Relaxed structures from a DFT study of the etch step HCl(g) → Cl (on 2 Zn) + H (on 1 O) (HCl splitting its H-Cl bond, starting over Ga and O) on bare amorphous InGaZnO4

They can include metastable forms and reference structures, such as a clean host or a free molecule. Learned potentials proposed many of the starting structures, and made any amorphous part.

A slab (ClGa12H7In12O51Zn12), relaxed in r2SCAN+rVV10 with the first 49 atoms held:
95
Lattice="10.829 0 0 0.3179 10.7511 0 0 0 27.5" pbc="T T F"
H 6.159 1.301 6.038
H 9.985 6.903 6
O 6.706 1.677 6.732
H 1.831 8.44 6.737
O 10.09 6.826 6.95
O 8.868 9.608 7.05
H 6.772 5.285 7.134
O 2.513 8.651 7.381
H 3.297 10.146 7.561
Zn 3.717 7.121 7.902
Zn 6.086 3.032 8.03
O 6.423 4.947 7.963
O 2.601 5.678 8.016
In 7.698 0.346 8.124
Zn 0.766 6.134 8.088
Ga 9.493 8.29 8.071
O 3.888 10.652 8.162
O 5.386 7.717 8.442
O 4.489 2.702 9.114
O 0.259 7.92 9.051
O 1.716 3.176 9.243
Zn 1.709 9.127 9.236
Ga 4.83 9.322 9.173
O 7.258 2.042 9.269
In 2.622 1.39 9.402
H 9.552 5.044 9.396
O 10.501 5.272 9.447
O 6.345 10.305 9.376
O 8.415 7.617 9.45
In 3.377 4.463 9.578
In 6.727 6.307 9.645
O 9.246 10.389 9.787
O 0.994 0.127 9.881
O 3.435 8.629 10.243
In 5.629 1.426 10.6
O 8.09 4.944 10.619
O 4.987 5.459 10.582
Ga 10.218 0.599 10.681
O 9.913 2.411 10.734
Zn 8.079 2.971 10.749
In 10.23 7.105 10.838
In 7.68 9.351 10.783
In 0.573 3.853 10.89
O 3.678 0.929 11.12
O 2.184 5.177 11.183
Zn 4.381 7.154 11.381
O 6.287 7.765 11.385
O 6.467 2.804 11.964
Zn 2.419 8.977 11.968
O 6.56 0.071 11.985
O 0.601 8.428 11.966
O 10.425 5.523 12.194
Zn 5.688 4.556 12.291
O 8.802 8.3 12.256
O 1.522 2.482 12.411
Ga 8.697 4.984 12.435
O 10.009 0.301 12.533
Ga 2.935 1.273 12.807
O 3.239 7.328 12.915
O 7.142 5.654 13.141
Ga 7.083 7.495 13.141
Ga 10.22 9.27 13.062
O 8.975 3.332 13.216
In 2.398 5.397 13.223
O 2.861 10.263 13.297
In 6.408 1.276 13.598
In 10.68 2.069 13.615
O 4.283 4.593 13.622
O 4.359 1.726 13.889
O 5.745 8.439 14.275
Zn 3.842 8.487 14.378
O 8.21 7.755 14.68
O 1.283 4.756 14.825
O 6.555 2.936 14.924
Ga 4.716 3.321 14.887
O 10.637 9.575 14.865
O 1.386 1.504 15.008
Ga 8.299 3.395 14.999
Zn 1.862 10.409 15.013
O 7.537 10.745 15.064
Zn 9.068 0.18 15.437
O 9.448 1.997 15.397
Ga 7.056 9.047 15.414
O 9.031 4.974 15.513
O 2.427 8.714 15.669
Zn 0.718 8.055 15.883
Ga 10.787 5.09 16.135
In 1.954 3.09 16.238
Ga 8.471 6.699 16.178
O 3.908 3.283 16.462
O 10.341 6.861 16.577
O 7.841 8.638 17.052
Cl 6.712 5.884 17.213
O 0.51 3.911 17.351
H 7.292 8.486 17.829

A slab (ClGa12H7In12O51Zn12), relaxed in r2SCAN+rVV10 with the first 49 atoms held:
95
Lattice="10.829 0 0 0.3179 10.7511 0 0 0 27.5" pbc="T T F"
H 6.159 1.301 6.038
H 9.985 6.903 6
O 6.706 1.677 6.732
H 1.831 8.44 6.737
O 10.09 6.826 6.95
O 8.868 9.608 7.05
H 6.772 5.285 7.134
O 2.513 8.651 7.381
H 3.297 10.146 7.561
Zn 3.717 7.121 7.902
Zn 6.086 3.032 8.03
O 6.423 4.947 7.963
O 2.601 5.678 8.016
In 7.698 0.346 8.124
Zn 0.766 6.134 8.088
Ga 9.493 8.29 8.071
O 3.888 10.652 8.162
O 5.386 7.717 8.442
O 4.489 2.702 9.114
O 0.259 7.92 9.051
O 1.716 3.176 9.243
Zn 1.709 9.127 9.236
Ga 4.83 9.322 9.173
O 7.258 2.042 9.269
In 2.622 1.39 9.402
H 9.552 5.044 9.396
O 10.501 5.272 9.447
O 6.345 10.305 9.376
O 8.415 7.617 9.45
In 3.377 4.463 9.578
In 6.727 6.307 9.645
O 9.246 10.389 9.787
O 0.994 0.127 9.881
O 3.435 8.629 10.243
In 5.629 1.426 10.6
O 8.09 4.944 10.619
O 4.987 5.459 10.582
Ga 10.218 0.599 10.681
O 9.913 2.411 10.734
Zn 8.079 2.971 10.749
In 10.23 7.105 10.838
In 7.68 9.351 10.783
In 0.573 3.853 10.89
O 3.678 0.929 11.12
O 2.184 5.177 11.183
Zn 4.381 7.154 11.381
O 6.287 7.765 11.385
O 6.467 2.804 11.964
Zn 2.419 8.977 11.968
O 0.57 8.475 11.917
O 6.603 0.099 11.966
O 10.421 5.55 12.2
Zn 5.716 4.576 12.296
O 1.522 2.488 12.402
Ga 8.69 5.012 12.433
O 8.755 8.318 12.384
O 10.004 0.331 12.538
Ga 2.92 1.27 12.796
O 3.189 7.304 12.896
Ga 10.231 9.305 13.059
In 2.384 5.362 13.224
O 7.166 5.715 13.175
Ga 7.077 7.564 13.188
O 8.999 3.39 13.252
O 2.81 10.278 13.282
In 6.398 1.254 13.603
In 10.697 2.098 13.634
O 4.291 4.6 13.612
O 4.346 1.709 13.882
O 5.68 8.579 14.009
Zn 3.821 8.498 14.329
O 1.218 4.619 14.756
O 6.536 2.931 14.909
Ga 4.698 3.304 14.859
O 10.644 9.552 14.86
O 1.396 1.505 15.015
Ga 8.283 3.356 15.009
O 7.919 7.822 15.014
Zn 1.876 10.423 15.036
O 7.493 10.713 15.081
Zn 9.023 0.12 15.375
O 9.42 1.943 15.363
Ga 6.673 9.137 15.465
O 8.922 4.906 15.702
O 2.476 8.738 15.653
Zn 0.813 8.021 15.811
Ga 10.774 5.005 16.106
In 1.977 3.053 16.27
Ga 8.552 6.663 16.278
O 3.921 3.336 16.447
O 10.445 6.807 16.394
O 0.506 3.86 17.346
Cl 5.533 9.111 17.277
O 7.825 6.746 17.889
H 7.003 7.245 17.937

A slab (ClGa12H7In12O51Zn12), relaxed in r2SCAN+rVV10 with the first 49 atoms held:
95
Lattice="10.829 0 0 0.3179 10.7511 0 0 0 27.5" pbc="T T F"
H 6.159 1.301 6.038
H 9.985 6.903 6
O 6.706 1.677 6.732
H 1.831 8.44 6.737
O 10.09 6.826 6.95
O 8.868 9.608 7.05
H 6.772 5.285 7.134
O 2.513 8.651 7.381
H 3.297 10.146 7.561
Zn 3.717 7.121 7.902
Zn 6.086 3.032 8.03
O 6.423 4.947 7.963
O 2.601 5.678 8.016
In 7.698 0.346 8.124
Zn 0.766 6.134 8.088
Ga 9.493 8.29 8.071
O 3.888 10.652 8.162
O 5.386 7.717 8.442
O 4.489 2.702 9.114
O 0.259 7.92 9.051
O 1.716 3.176 9.243
Zn 1.709 9.127 9.236
Ga 4.83 9.322 9.173
O 7.258 2.042 9.269
In 2.622 1.39 9.402
H 9.552 5.044 9.396
O 10.501 5.272 9.447
O 6.345 10.305 9.376
O 8.415 7.617 9.45
In 3.377 4.463 9.578
In 6.727 6.307 9.645
O 9.246 10.389 9.787
O 0.994 0.127 9.881
O 3.435 8.629 10.243
In 5.629 1.426 10.6
O 8.09 4.944 10.619
O 4.987 5.459 10.582
Ga 10.218 0.599 10.681
O 9.913 2.411 10.734
Zn 8.079 2.971 10.749
In 10.23 7.105 10.838
In 7.68 9.351 10.783
In 0.573 3.853 10.89
O 3.678 0.929 11.12
O 2.184 5.177 11.183
Zn 4.381 7.154 11.381
O 6.287 7.765 11.385
O 6.467 2.804 11.964
Zn 2.419 8.977 11.968
O 0.569 8.478 11.913
O 6.6 0.099 11.962
O 10.423 5.551 12.201
Zn 5.717 4.577 12.299
O 1.521 2.493 12.41
Ga 8.69 5.015 12.43
O 8.755 8.315 12.383
O 10.002 0.334 12.538
Ga 2.917 1.27 12.792
O 3.185 7.302 12.895
Ga 10.228 9.307 13.055
In 2.382 5.361 13.224
O 7.172 5.717 13.182
Ga 7.074 7.57 13.191
O 9.007 3.399 13.26
O 2.799 10.284 13.278
In 6.385 1.242 13.606
In 10.698 2.092 13.639
O 4.29 4.601 13.612
O 4.338 1.713 13.882
O 5.677 8.571 14.002
Zn 3.827 8.478 14.344
O 1.208 4.609 14.755
O 6.53 2.925 14.911
Ga 4.695 3.305 14.859
O 10.636 9.547 14.855
O 1.386 1.497 15.033
Ga 8.277 3.346 15.003
O 7.904 7.834 15.018
Zn 1.895 10.417 15.044
O 7.5 10.693 15.055
Zn 9.017 0.115 15.367
O 9.418 1.939 15.366
Ga 6.641 9.139 15.484
O 2.458 8.716 15.638
O 8.906 4.882 15.748
Zn 0.79 8.016 15.786
Ga 10.772 4.995 16.104
Ga 8.546 6.66 16.245
In 1.976 3.048 16.273
O 3.918 3.345 16.449
O 10.436 6.796 16.396
Cl 5.341 9.345 17.157
O 0.512 3.868 17.358
O 7.632 6.969 17.735
H 7.896 6.439 18.492
